Relaxed point defects in Zn2TiO4 (C2/m)

Each is one defect in a periodic cell, named by the atoms that it adds and removes. Nearby atoms may have rearranged, and its site needn't be the most stable one. Unless it was free, the lattice is the bulk crystal's, which may come from another functional.

One O vacancy (O39Ti10Zn20, charge +2), loosely relaxed in r2SCAN:
69
Lattice="3.6835 -7.6672 4.7334 3.6835 7.6672 4.7334 -3.1718 0 9.8579" pbc="T T T"
Zn 0.958 -1.786 3.3
Zn 0.957 1.774 3.296
Ti 3.688 -4.622 4.743
Ti 3.684 -1.549 4.746
Ti 3.673 1.559 4.751
Ti -1.567 0.001 4.941
O 2.464 -3.042 5.177
O 2.51 0 5.239
O 2.465 3.036 5.181
O 2.573 -6.208 5.276
O 2.578 6.21 5.28
O 4.474 -4.608 6.527
O 4.499 -1.546 6.468
O 4.502 1.538 6.467
O 4.476 4.601 6.527
Zn 1.243 -0.003 6.645
Zn 1.268 -3.06 6.654
O -0.801 -0.001 6.735
Zn 1.266 3.056 6.654
Zn 4.365 -0.003 7.63
Zn 4.469 -3.044 7.744
Zn 4.468 3.037 7.742
O 1.279 -4.588 7.875
O 1.297 -1.53 7.883
O 1.295 1.526 7.883
O 1.28 4.585 7.876
Zn -0.743 -1.537 7.967
Zn -0.745 1.536 7.971
O 3.255 -6.157 9.174
O 3.268 -3.074 9.172
O 3.305 -0.002 9.156
O 3.265 3.068 9.171
O 3.255 6.149 9.174
Ti 2.046 -4.576 9.677
Ti 2.136 -1.523 9.652
Ti 2.136 1.525 9.653
Ti 2.044 4.584 9.679
O 0.909 -6.133 10.126
O 0.956 -0.003 10.132
O 0.905 6.131 10.127
O 0.927 -3.069 10.165
O 0.929 3.068 10.166
O 2.895 -4.617 11.448
O 2.92 -1.519 11.446
Zn 4.995 -1.545 11.409
O 2.917 1.516 11.447
Zn 4.993 1.541 11.41
O 2.897 4.614 11.448
Zn -0.32 -3.091 11.558
Zn -0.326 3.086 11.553
Zn 0.256 -0.002 11.837
Zn 2.904 -3.065 12.646
O 5.008 -0.002 12.61
Zn 2.903 3.064 12.647
Zn 3.037 -0.001 12.726
O -0.348 -4.619 12.83
O -0.38 -1.527 12.767
O -0.377 1.525 12.766
O -0.348 4.614 12.832
O 1.596 -0.006 13.945
O 1.654 -6.179 14.103
O 1.646 -3.076 14.07
O 1.645 3.073 14.071
O 1.657 6.175 14.101
Ti 0.525 4.633 14.599
Zn 3.364 1.6 16.25
Zn 3.364 -1.608 16.252
O 3.314 -0.003 17.419
Ti 4.074 0.004 19.059

One Zn vacancy (O40Ti10Zn19, charge -2), loosely relaxed in r2SCAN:
69
Lattice="3.6835 -7.6672 4.7334 3.6835 7.6672 4.7334 -3.1718 0 9.8579" pbc="T T T"
O 0.551 0.001 1.827
Zn 0.97 -1.452 3.018
Zn 0.956 1.456 3.023
O -0.33 -1.609 4.439
O -0.338 1.603 4.446
Ti 3.609 -4.602 4.778
Ti 3.608 4.621 4.78
O 2.509 -3.074 5.275
O 2.517 -0.004 5.268
O 2.511 3.078 5.276
O 4.539 -4.652 6.517
O 4.538 -1.544 6.536
O 4.529 1.543 6.54
O 4.546 4.652 6.515
Zn 1.236 -0.003 6.628
Zn 1.245 -3.107 6.675
O -0.767 -0.004 6.703
Zn 1.243 3.103 6.671
Zn 4.538 -3.104 7.724
Zn 4.532 3.107 7.723
Zn 4.541 -0.001 7.77
O 1.235 -4.654 7.879
Zn -0.818 -1.543 7.913
O 1.243 -1.545 7.861
Zn -0.821 1.539 7.908
O 1.243 1.542 7.858
O 1.235 4.648 7.881
O 3.27 -3.078 9.119
O 3.259 -0.004 9.13
O 3.267 3.075 9.122
Ti 2.168 -4.601 9.619
Ti 2.042 -1.51 9.645
Ti 2.036 1.533 9.645
Ti 2.173 4.623 9.617
Ti -3.11 0.01 9.92
O 6.11 -1.607 9.955
O 6.113 1.606 9.952
O 0.929 -3.064 10.12
O 0.925 3.061 10.122
O 0.964 -6.15 10.17
O 0.926 0.002 10.15
O 0.97 6.153 10.169
O 2.8 -1.478 11.44
Zn 4.816 -1.457 11.379
O 2.8 1.472 11.438
Zn 4.816 1.452 11.373
O 2.876 -4.555 11.464
O 2.877 4.553 11.464
Zn -0.262 -2.983 11.572
Zn -0.271 2.977 11.572
Zn 1.31 0 12.13
O 5.226 -0.001 12.57
Zn 2.872 -2.983 12.685
Zn 2.873 2.979 12.681
O -0.272 -4.555 12.791
O -0.187 -1.475 12.814
O -0.198 1.475 12.819
O -0.268 4.552 12.79
O 1.64 -6.151 14.085
O 1.677 -3.064 14.135
O 1.684 0.003 14.108
O 1.68 3.058 14.133
O 1.636 6.152 14.085
Ti 5.716 0.011 14.337
Ti 0.566 -1.51 14.612
Ti 0.567 1.529 14.609
Zn 3.432 -1.542 16.346
Zn 3.42 1.541 16.343
O 3.372 0 17.552

One Zn vacancy (O40Ti10Zn19, charge -1, atomic moments summing to 0.9 μB), relaxed in r2SCAN:
69
Lattice="3.6835 -7.6672 4.7334 3.6835 7.6672 4.7334 -3.1718 0 9.8579" pbc="T T T"
Ti 0.047 0.013 0.072
O 0.548 -0.002 1.832
Zn 0.96 -1.463 3.008
Zn 0.95 1.458 3.012
O -0.331 -1.613 4.433
O -0.335 1.608 4.443
Ti 3.622 -4.616 4.775
Ti 3.696 -1.546 4.768
Ti 3.703 1.567 4.768
Ti 3.62 4.639 4.775
O 2.505 -3.058 5.286
O 2.515 -0.003 5.268
O 2.502 3.056 5.278
O 4.548 -4.646 6.525
O 4.561 -1.527 6.51
O 4.556 1.522 6.512
O 4.549 4.642 6.515
Zn 1.231 -0.001 6.629
Zn 1.236 -3.093 6.684
O -0.773 -0.004 6.697
Zn 1.232 3.089 6.679
Zn 4.547 -3.09 7.718
Zn 4.54 3.091 7.713
Zn 4.547 -0.003 7.769
O 1.233 -4.646 7.878
Zn -0.843 -1.541 7.905
O 1.219 -1.525 7.887
Zn -0.842 1.537 7.902
O 1.22 1.523 7.885
O 1.226 4.643 7.876
O 3.278 -3.056 9.118
O 3.263 -0.006 9.13
O 3.272 3.058 9.112
Ti 2.156 -4.615 9.622
Ti 2.081 -1.543 9.627
Ti 2.076 1.571 9.631
Ti 2.159 4.64 9.621
O 6.108 -1.612 9.959
O 6.115 1.609 9.958
O 0.943 -3.068 10.124
O 0.939 3.069 10.127
O 0.971 -6.147 10.164
O 0.95 0.002 10.222
O 0.976 6.15 10.162
Zn 4.822 -1.46 11.391
Zn 4.825 1.461 11.382
O 2.875 -4.555 11.462
O 2.784 -1.466 11.46
O 2.793 1.467 11.454
O 2.879 4.552 11.459
Zn -0.26 -2.99 11.563
Zn -0.263 2.982 11.568
Zn 1.307 0.001 12.128
O 5.23 0.001 12.565
Zn 2.864 -2.989 12.69
Zn 2.871 2.985 12.689
O -0.275 -4.554 12.796
O -0.181 -1.472 12.799
O -0.182 1.461 12.799
O -0.267 4.553 12.793
O 1.659 -0.001 14.034
O 1.636 -6.146 14.092
O 1.663 -3.073 14.132
O 1.666 3.063 14.128
O 1.63 6.151 14.091
Ti 5.731 0.015 14.325
Zn 3.451 -1.54 16.35
Zn 3.446 1.539 16.352
O 3.379 0 17.558

One Ti vacancy (O40Ti9Zn20, charge -4), loosely relaxed in r2SCAN:
69
Lattice="3.6835 -7.6672 4.7334 3.6835 7.6672 4.7334 -3.1718 0 9.8579" pbc="T T T"
O 0.72 -0.004 1.896
Zn 0.819 -1.525 3.015
Zn 0.811 1.524 3.007
Ti -1.583 0 4.926
O 2.474 -2.941 5.19
O 2.489 0 5.226
O 2.471 2.94 5.189
O 4.35 -4.512 6.635
O 4.479 -1.531 6.568
O 4.474 1.529 6.565
O 4.355 4.514 6.632
Zn 1.346 -3.075 6.675
Zn 1.31 0 6.678
Zn 1.343 3.073 6.675
O -0.798 0.001 6.759
O 1.25 -4.606 7.891
Zn 4.691 -2.989 7.909
O 1.249 -1.527 7.896
Zn 4.736 0.001 7.879
O 1.251 1.527 7.897
Zn 4.682 2.989 7.902
O 1.25 4.605 7.893
Zn -0.84 -1.532 7.969
Zn -0.845 1.53 7.97
O 3.214 -3.071 9.121
O 3.267 -0.004 9.124
O 3.216 3.071 9.124
O 3.262 -6.143 9.195
O 3.266 6.141 9.198
O -1.68 -1.986 9.554
O -1.674 1.994 9.558
Ti 2.096 -4.591 9.66
Ti 2.105 -1.535 9.658
Ti 2.096 1.535 9.662
Ti 2.102 4.592 9.66
O 5.873 -1.994 9.762
O 5.88 1.984 9.766
O 0.935 -6.142 10.122
O 0.939 6.142 10.125
O 0.981 -3.072 10.197
O 0.933 0.002 10.195
O 0.986 3.069 10.2
Zn 5.044 -1.532 11.35
O 2.949 -4.606 11.426
Zn -0.483 -2.99 11.42
O 2.948 -1.529 11.424
Zn -0.536 -0.003 11.44
O 2.952 1.524 11.424
Zn 5.043 1.529 11.351
Zn -0.491 2.988 11.412
O 2.951 4.603 11.428
Zn 2.855 -3.075 12.645
Zn 2.891 -0.002 12.643
O 4.999 -0.003 12.562
Zn 2.855 3.072 12.645
O -0.156 -4.515 12.688
O -0.15 4.51 12.684
O -0.274 -1.53 12.754
O -0.278 1.529 12.751
O 1.728 -2.941 14.131
O 1.712 -0.001 14.094
O 1.727 2.94 14.13
Ti 0.511 -4.634 14.589
Ti 0.518 -1.532 14.591
Ti 0.511 1.531 14.586
Ti 0.516 4.633 14.588
Zn 3.39 -1.526 16.313
Zn 3.381 1.525 16.304
O 3.48 0.003 17.423

One Ti vacancy (O40Ti9Zn20, charge -3, atomic moments summing to 0.9 μB), relaxed in r2SCAN:
69
Lattice="3.6835 -7.6672 4.7334 3.6835 7.6672 4.7334 -3.1718 0 9.8579" pbc="T T T"
O 0.78 -0.007 1.916
Zn 0.816 -1.566 3.026
Zn 0.8 1.563 3.009
Ti 3.691 -1.534 4.743
Ti -1.584 0 4.926
O 2.484 -2.935 5.204
O 2.505 -0.001 5.238
O 2.486 2.931 5.207
O 4.352 -4.501 6.633
O 4.515 -1.526 6.572
O 4.515 1.521 6.57
O 4.358 4.504 6.631
Zn 1.339 -3.075 6.678
Zn 1.293 0 6.667
Zn 1.338 3.073 6.679
O -0.808 0.002 6.764
O 1.252 -4.607 7.893
Zn 4.696 -2.994 7.925
O 1.254 -1.524 7.894
Zn 4.673 0.002 7.867
O 1.257 1.525 7.895
Zn 4.688 2.992 7.918
O 1.251 4.605 7.896
Zn -0.825 -1.539 7.972
Zn -0.829 1.537 7.974
O 3.217 -3.072 9.124
O 3.265 -0.004 9.136
O 3.221 3.072 9.127
O 3.265 -6.148 9.191
O 3.269 6.145 9.195
O -1.693 -1.973 9.552
O -1.684 1.984 9.557
Ti 2.098 -4.588 9.66
Ti 2.104 -1.54 9.657
Ti 2.095 1.541 9.662
Ti 2.101 4.589 9.66
O 5.884 -1.986 9.763
O 5.893 1.972 9.768
O 0.931 -6.147 10.124
O 0.935 6.146 10.129
O 0.978 -3.073 10.193
O 0.934 0.003 10.184
O 0.981 3.071 10.197
Zn 5.028 -1.539 11.345
Zn 5.024 1.538 11.347
O 2.949 -4.607 11.424
Zn -0.488 -2.994 11.403
O 2.943 -1.527 11.424
O 2.945 1.523 11.425
Zn -0.497 2.993 11.397
O 2.948 4.604 11.426
Zn -0.473 -0.003 11.454
Zn 2.862 -3.075 12.641
O 5.008 -0.004 12.555
Zn 2.862 3.073 12.642
O -0.158 -4.506 12.69
Zn 2.907 -0.002 12.65
O -0.315 1.525 12.749
O -0.153 4.501 12.688
O -0.314 -1.523 12.75
O 1.714 -2.933 14.113
O 1.695 -0.001 14.081
O 1.716 2.933 14.115
Ti 0.511 -4.63 14.586
Ti 0.509 1.533 14.577
Ti 0.518 4.629 14.592
Zn 3.4 -1.562 16.311
Zn 3.385 1.563 16.295
O 3.42 0.005 17.407

One interstitial O atom (O41Ti10Zn20, charge -2), loosely relaxed in r2SCAN:
71
Lattice="3.6835 -7.6672 4.7334 3.6835 7.6672 4.7334 -3.1718 0 9.8579" pbc="T T T"
O 0.716 0.036 1.694
Zn 0.79 -1.488 2.94
Zn 0.721 1.536 2.976
O -0.34 -1.419 4.434
O -0.395 1.532 4.469
Ti 3.535 -4.592 4.651
Ti 3.607 -1.511 4.661
Ti 3.62 4.62 4.657
Ti -1.576 0.013 5.008
O 2.448 -3.02 5.199
O 2.514 -0.018 5.226
O 2.521 3.087 5.229
O 4.398 -4.636 6.426
O 4.452 -1.583 6.447
O 4.451 1.527 6.453
O 4.452 4.641 6.452
Zn 1.328 0.011 6.685
Zn 1.328 3.052 6.682
Zn 1.446 -3.053 6.794
O -0.668 0.056 6.797
Zn 4.335 -0.014 7.638
Zn 4.34 3.067 7.641
Zn 4.476 -3.115 7.677
O 1.295 -4.63 7.937
O 1.577 1.531 7.897
Zn -0.664 -1.476 8.034
O 1.396 -1.493 7.967
O 1.391 4.557 7.967
Zn -0.741 1.533 8.093
O 3.346 -3.186 9.169
O 3.365 -0.046 9.239
O 3.359 3.105 9.237
Ti 7.192 0.034 9.394
Ti 2.109 -4.612 9.74
Ti 2.342 -1.533 9.709
Ti 2.342 4.596 9.708
Ti 1.813 1.536 9.795
O 6.128 -1.574 9.936
O -0.118 1.536 9.967
O 6.062 1.532 9.964
O 1.002 -3.152 10.241
O 0.999 6.22 10.236
O 0.959 -6.133 10.275
O 1.198 -0.318 10.467
O 1.202 3.389 10.474
Zn -0.427 0.08 11.403
Zn 4.884 1.53 11.412
Zn -0.424 2.99 11.405
O 3.017 -4.66 11.528
Zn -0.339 -3.017 11.537
O 3.127 -1.657 11.507
Zn 5.119 -1.553 11.527
O 2.883 1.529 11.471
O 3.137 4.725 11.505
Zn 2.886 -0.069 12.6
Zn 2.891 3.133 12.592
O 4.976 0.026 12.672
O -0.488 -4.536 12.768
Zn 3.012 -3.126 12.761
O -0.367 -1.472 12.751
O -0.417 1.535 12.83
O -0.367 4.541 12.75
O 1.272 -6.13 13.803
O 1.607 -3.105 14.018
O 1.652 0.001 14.028
O 1.658 3.07 14.024
O 1.612 6.162 14.022
Ti 0.511 1.556 14.49
Zn 3.339 -1.585 16.262
Zn 3.344 1.529 16.373
O 3.197 -0.071 17.502

One interstitial O atom (O41Ti10Zn20, charge -1, atomic moments summing to 0.9 μB), loosely relaxed in r2SCAN:
71
Lattice="3.6835 -7.6672 4.7334 3.6835 7.6672 4.7334 -3.1718 0 9.8579" pbc="T T T"
O 0.763 0.03 1.702
Zn 0.807 -1.496 2.944
Zn 0.731 1.532 2.977
O -0.35 -1.451 4.423
Ti 3.572 -4.578 4.659
Ti 3.618 -1.511 4.691
Ti 3.633 4.631 4.689
Ti -1.592 0.022 4.996
O 2.46 -3.03 5.211
O 2.515 -0.024 5.23
O 2.52 3.089 5.232
O 4.437 -4.635 6.438
O 4.47 -1.573 6.461
O 4.454 1.529 6.476
O 4.47 4.632 6.466
Zn 1.322 -0.004 6.68
Zn 1.324 3.059 6.677
Zn 1.388 -3.066 6.75
O -0.682 0.043 6.78
Zn 4.478 -3.108 7.679
Zn 4.371 -0.013 7.662
Zn 4.374 3.07 7.666
O 1.281 -4.621 7.932
O 1.349 -1.52 7.947
O 1.526 1.528 7.888
O 1.346 4.576 7.949
Zn -0.715 -1.501 7.997
Zn -0.732 1.535 8.056
O 3.273 -6.141 9.185
O 3.33 -3.156 9.163
O 3.331 -0.054 9.218
O 3.324 3.112 9.217
Ti 7.218 0.038 9.407
Ti 2.097 -4.622 9.726
Ti 2.302 -1.562 9.669
Ti 2.308 4.633 9.664
Ti 1.915 1.53 9.764
O 6.14 -1.565 9.954
O 6.092 1.531 9.968
O -0.034 1.559 10.007
O 1.005 -3.142 10.229
O 1.002 6.201 10.227
O 0.949 -6.136 10.259
O 1.12 -0.263 10.376
O 1.133 3.327 10.401
Zn 4.916 1.533 11.419
O 3.005 -4.651 11.507
Zn -0.323 -3.034 11.544
O 3.051 -1.615 11.483
Zn 5.057 -1.541 11.489
Zn -0.382 0.047 11.498
O 2.903 1.529 11.461
Zn -0.385 3.027 11.513
O 3.06 4.685 11.477
Zn 2.883 -0.046 12.624
Zn 2.891 3.115 12.613
Zn 2.967 -3.104 12.72
O 4.961 0.018 12.668
O -0.456 -4.551 12.776
O -0.344 -1.499 12.768
O -0.402 1.532 12.844
O -0.356 4.569 12.774
O 1.338 -6.131 13.84
O 1.626 -3.108 14.036
O 1.653 0.006 14.05
O 1.663 3.066 14.041
O 1.62 6.156 14.042
Ti 0.517 1.568 14.527
Zn 3.353 -1.571 16.272
Zn 3.342 1.529 16.368
O 3.231 -0.058 17.51

One interstitial Zn atom (O40Ti10Zn21, charge +2), loosely relaxed in r2SCAN:
71
Lattice="3.6835 -7.6672 4.7334 3.6835 7.6672 4.7334 -3.1718 0 9.8579" pbc="T T T"
O 0.874 0.023 1.793
Zn 0.865 -1.515 3.023
Zn 0.972 1.581 2.99
O -0.267 1.484 4.439
Ti 3.308 -4.647 4.769
Ti 3.649 1.441 4.783
Ti 3.623 4.606 4.783
O 2.411 -3.056 5.223
O 2.536 -0.004 5.268
O 2.555 3.057 5.3
O 2.537 6.119 5.264
O 4.347 -4.608 6.495
O 4.546 -1.569 6.531
O 4.575 1.491 6.489
O 4.562 4.627 6.497
Zn 1.228 -0.026 6.633
Zn 1.165 -3.125 6.668
O -0.811 -0.022 6.679
Zn 1.354 3.055 6.766
Zn 4.433 3.055 7.625
Zn 4.62 -3.124 7.727
Zn 4.567 -0.025 7.76
O 1.44 -4.609 7.899
Zn -0.833 -1.583 7.875
O 1.241 -1.568 7.862
Zn -0.839 1.488 7.897
O 1.22 1.492 7.901
O 1.226 4.626 7.895
O 3.259 -0.01 9.124
O 3.234 3.054 9.092
O 3.247 6.116 9.13
O 3.37 -3.059 9.169
O -1.983 -1.507 9.37
Ti 2.478 -4.663 9.624
Ti 2.021 -1.581 9.627
Ti 2.139 1.424 9.61
Ti 2.163 4.591 9.609
Ti -3.074 -0.053 9.882
O 6.061 1.492 9.955
O 0.942 -6.068 10.112
O 0.908 -3.121 10.121
O 0.928 -0.048 10.141
O 0.881 3.069 10.177
Zn -0.945 3.072 10.492
O 2.874 -1.526 11.402
Zn 4.918 -1.516 11.369
Zn 4.817 1.582 11.401
O 2.812 4.518 11.446
O 2.945 -4.608 11.454
O 2.786 1.594 11.45
Zn -0.243 -3.031 11.634
Zn -0.223 0.023 11.638
Zn 1.309 3.036 12.125
Zn 2.859 -3.031 12.623
Zn 2.839 0.022 12.613
O 4.911 0.024 12.599
O -0.328 -4.61 12.797
O -0.263 -1.522 12.849
O -0.169 1.597 12.799
O -0.198 4.519 12.806
Zn 3.562 3.085 13.763
O 1.682 -6.076 14.138
O 1.702 -3.128 14.131
O 1.685 -0.051 14.108
O 1.734 3.069 14.071
Ti 5.692 -0.064 14.367
Ti 0.6 -1.574 14.621
O 4.598 -1.505 14.881
Zn 3.448 -1.584 16.374
Zn 3.465 1.487 16.352
O 3.431 -0.022 17.57

One interstitial Zn atom (O40Ti10Zn21, charge +3, atomic moments summing to 0.9 μB), loosely relaxed in r2SCAN:
71
Lattice="3.6835 -7.6672 4.7334 3.6835 7.6672 4.7334 -3.1718 0 9.8579" pbc="T T T"
O 0.883 0.022 1.796
Zn 0.881 -1.519 3.017
Zn 0.976 1.576 2.99
O -0.27 1.481 4.432
Ti 3.292 -4.637 4.78
Ti 3.635 1.421 4.794
Ti 3.615 4.633 4.803
O 2.405 -3.048 5.231
O 2.527 -0.005 5.279
O 2.56 3.056 5.293
O 2.527 6.107 5.267
O 4.345 -4.611 6.501
O 4.57 -1.575 6.533
O 4.589 1.503 6.473
O 4.578 4.61 6.482
Zn 1.218 -0.021 6.644
Zn 1.149 -3.12 6.67
O -0.816 -0.026 6.672
Zn 1.354 3.055 6.758
Zn 4.43 3.05 7.633
Zn 4.636 -3.127 7.722
Zn 4.576 -0.025 7.75
O 1.443 -4.606 7.892
Zn -0.85 -1.577 7.88
O 1.226 -1.568 7.863
Zn -0.868 1.489 7.877
O 1.2 1.506 7.918
O 1.208 4.613 7.912
O 3.27 -0.001 9.12
O 3.228 3.056 9.1
O 3.255 6.112 9.118
O 3.38 -3.051 9.163
Ti 2.495 -4.651 9.613
Ti 2.011 -1.585 9.625
Ti 2.148 1.411 9.597
Ti 2.178 4.624 9.592
Ti -3.066 -0.034 9.887
O 6.061 1.485 9.96
O 0.94 -6.066 10.111
O 0.911 -3.129 10.116
O 0.936 -0.051 10.138
O 0.928 6.164 10.141
O 0.877 3.06 10.233
Zn -0.965 3.064 10.476
O 2.944 -4.609 11.445
O 2.869 -1.523 11.399
Zn 4.903 -1.518 11.372
Zn 4.816 1.582 11.404
O 2.766 1.612 11.469
O 2.781 4.506 11.464
Zn -0.218 -3.036 11.648
Zn -0.211 0.021 11.636
Zn 1.307 3.045 12.125
Zn 2.835 -3.034 12.608
Zn 2.824 0.023 12.612
O 4.898 0.026 12.593
O -0.329 -4.61 12.807
O -0.155 1.604 12.787
O -0.158 4.497 12.782
O -0.257 -1.523 12.853
Zn 3.582 3.071 13.776
O 1.74 3.059 14.017
O 1.681 -6.072 14.14
O 1.7 -3.136 14.135
O 1.68 -0.056 14.112
O 1.688 6.158 14.111
Ti 5.685 -0.043 14.362
Ti 0.608 -1.577 14.626
Zn 3.473 -1.579 16.376
Zn 3.484 1.487 16.369
O 3.437 -0.024 17.577

One interstitial Ti atom (O40Ti11Zn20, charge +4), loosely relaxed in r2SCAN:
71
Lattice="3.6835 -7.6672 4.7334 3.6835 7.6672 4.7334 -3.1718 0 9.8579" pbc="T T T"
O 0.898 0.027 1.792
Zn 0.876 -1.505 3.033
Zn 0.988 1.582 2.966
O -0.257 1.477 4.417
Ti 3.262 -4.627 4.798
Ti 3.664 1.429 4.844
Ti 3.648 4.657 4.834
O 2.385 -3.039 5.243
O 2.565 3.056 5.235
O 2.52 6.095 5.239
O 2.52 0.02 5.254
O 4.361 -4.608 6.487
O 4.584 -1.58 6.53
O 4.566 1.505 6.504
O 4.554 4.609 6.504
Zn 1.211 -0.044 6.623
Zn 1.129 -3.134 6.686
O -0.817 -0.043 6.672
Zn 1.367 3.054 6.711
Zn 4.656 -3.133 7.707
Zn 4.42 3.056 7.681
Zn 4.579 -0.044 7.772
Zn -0.871 1.488 7.849
O 1.429 -4.608 7.906
Zn -0.847 -1.575 7.897
O 1.207 -1.581 7.864
O 1.223 1.505 7.889
O 1.231 4.608 7.889
O 3.4 -3.044 9.15
O 3.273 0.017 9.144
O 3.262 6.093 9.149
O 3.223 3.055 9.158
Ti 2.126 1.42 9.55
Ti 2.526 -4.639 9.595
Ti 2.013 -1.576 9.631
Ti 2.136 4.648 9.556
Ti -3.076 -0.012 9.883
O 6.051 1.481 9.974
O 0.957 -6.08 10.145
O 0.937 -0.041 10.126
O 0.934 6.154 10.128
O 0.931 -3.115 10.154
O 0.845 3.062 10.244
Zn -1.006 3.075 10.379
O 2.978 -4.61 11.427
O 2.877 -1.508 11.396
Zn 4.907 -1.508 11.358
Zn 4.807 1.583 11.425
O 2.655 1.676 11.547
O 2.662 4.436 11.545
Zn -0.218 0.014 11.618
Zn -0.221 -3.033 11.675
Ti 1.311 3.046 12.125
Zn 2.83 -3.035 12.575
Zn 2.835 0.015 12.63
O 4.889 0.027 12.599
O -0.038 1.675 12.703
O -0.042 4.438 12.708
O -0.362 -4.608 12.824
O -0.265 -1.505 12.856
Zn 3.625 3.077 13.873
O 1.773 3.057 14.006
O 1.666 -6.083 14.107
O 1.678 -3.12 14.097
O 1.679 -0.041 14.122
O 1.682 6.153 14.125
Ti 5.692 -0.021 14.367
Ti 0.602 -1.566 14.621
Zn 3.465 -1.574 16.358
Zn 3.488 1.491 16.399
O 3.436 -0.038 17.578

One interstitial Ti atom (O40Ti11Zn20, charge +3, atomic moments summing to 0.9 μB), loosely relaxed in r2SCAN:
71
Lattice="3.6835 -7.6672 4.7334 3.6835 7.6672 4.7334 -3.1718 0 9.8579" pbc="T T T"
O 0.894 0.029 1.807
Zn 0.884 -1.512 3.041
Zn 0.989 1.586 2.988
O -0.27 1.484 4.425
Ti 3.277 -4.634 4.79
Ti 3.656 1.456 4.836
Ti 3.673 4.664 4.817
O 2.391 -3.043 5.233
O 2.548 3.042 5.25
O 2.526 0.011 5.259
O 2.515 6.104 5.253
O 4.356 -4.611 6.495
O 4.579 -1.582 6.539
O 4.573 1.501 6.506
O 4.567 4.614 6.507
Zn 1.214 -0.036 6.62
Zn 1.127 -3.141 6.667
O -0.814 -0.038 6.673
Zn 1.353 3.058 6.714
Zn 4.667 -3.14 7.72
Zn 4.439 3.059 7.674
Zn 4.578 -0.042 7.775
O 1.433 -4.61 7.896
Zn -0.839 -1.575 7.89
O 1.214 -1.584 7.851
Zn -0.874 1.482 7.864
O 1.213 1.505 7.889
O 1.221 4.612 7.889
O 3.266 0.007 9.135
O 3.243 3.062 9.142
O 3.259 6.104 9.14
O 3.411 -3.049 9.16
O -1.981 -1.511 9.387
Ti 2.513 -4.62 9.6
Ti 2.02 -1.548 9.62
Ti 2.114 1.438 9.569
Ti 2.134 4.636 9.563
Ti -3.09 -0.028 9.896
O 6.04 1.49 9.965
O 0.942 -6.086 10.13
O 0.933 -3.136 10.133
O 0.92 -0.049 10.126
O 0.929 6.164 10.13
O 0.862 3.064 10.217
Zn -0.991 3.066 10.404
O 2.958 -4.611 11.437
O 2.87 -1.512 11.4
Zn 4.899 -1.512 11.355
Zn 4.792 1.583 11.409
O 2.681 1.65 11.518
O 2.689 4.454 11.52
Zn -0.225 0.014 11.625
Zn -0.21 -3.031 11.656
Ti 1.309 3.052 12.128
Zn 2.825 -3.036 12.587
Zn 2.832 0.016 12.63
O 4.89 0.027 12.592
O -0.069 1.652 12.731
O -0.072 4.457 12.727
O -0.339 -4.607 12.811
O -0.257 -1.514 12.852
Zn 3.611 3.063 13.847
O 1.759 3.045 14.033
O 1.67 -6.067 14.12
O 1.694 -3.118 14.118
O 1.686 -0.052 14.126
Ti 5.693 -0.026 14.361
Ti 0.607 -1.554 14.627
Zn 3.465 -1.572 16.36
Zn 3.487 1.485 16.389
O 3.435 -0.037 17.577

O in place of one Zn atom (O41Ti10Zn19, charge +2), loosely relaxed in r2SCAN:
70
Lattice="3.6835 -7.6672 4.7334 3.6835 7.6672 4.7334 -3.1718 0 9.8579" pbc="T T T"
O 0.363 0.056 1.832
Zn 0.614 -1.474 2.89
Zn 0.867 1.515 2.967
Ti 3.605 -4.563 4.691
Ti 3.592 4.612 4.726
Ti -1.511 -0.009 4.931
Ti 3.79 -1.504 4.976
O 2.494 -2.976 5.193
O 2.536 -0.051 5.241
O 2.447 6.046 5.171
O 2.553 3.094 5.313
O 4.53 -4.602 6.429
O 4.556 4.658 6.536
Zn 1.267 -3.059 6.643
O 4.54 -1.528 6.638
O 4.49 1.518 6.569
O -0.75 -0.014 6.712
Zn 1.336 -0.004 6.704
Zn 1.282 3.052 6.699
Zn 4.603 -3.168 7.737
Zn 4.573 3.091 7.732
O 1.303 -4.612 7.861
O 1.264 -1.535 7.944
Zn 4.522 0.052 7.889
Zn -0.785 1.526 7.928
O 1.273 4.604 7.911
Zn -0.764 -1.541 7.966
O 1.253 1.508 7.958
O 3.283 -6.165 9.141
O 3.359 -3.128 9.138
O 3.323 3.115 9.147
O 3.155 -0.009 9.201
O 3.274 6.128 9.187
O -2.007 -1.489 9.392
Ti 2.282 -1.725 9.615
Ti 2.261 1.714 9.62
Ti 2.078 -4.717 9.661
Ti 2.016 4.696 9.709
O 6.09 1.679 9.841
Ti -3.096 0.049 9.858
O 0.994 -3.123 10.097
O 0.945 -6.152 10.18
O 0.971 3.076 10.16
O 0.91 6.152 10.191
O 0.761 -0.181 10.387
Zn -0.403 -3.13 11.305
O 2.946 -4.617 11.424
O 2.933 -1.551 11.42
Zn 4.998 -1.537 11.415
O -0.141 -0.189 11.353
O 2.889 1.518 11.433
Zn 5.043 1.5 11.408
Zn -0.28 2.953 11.544
O 2.917 4.602 11.451
O -0.097 -1.259 12.161
Zn 2.875 -3.085 12.649
O 4.941 -0.009 12.637
O -0.243 -4.51 12.703
Zn 2.915 -0.019 12.66
Zn 2.915 3.058 12.666
O -0.231 4.536 12.777
O -0.356 1.607 12.928
O 1.615 -2.952 14.034
O 1.665 -6.127 14.087
O 1.671 -0.009 14.083
O 1.748 3.05 14.156
Ti 0.579 1.551 14.588
Zn 3.374 1.522 16.331
Zn 3.484 -1.515 16.433
O 3.345 0.02 17.583
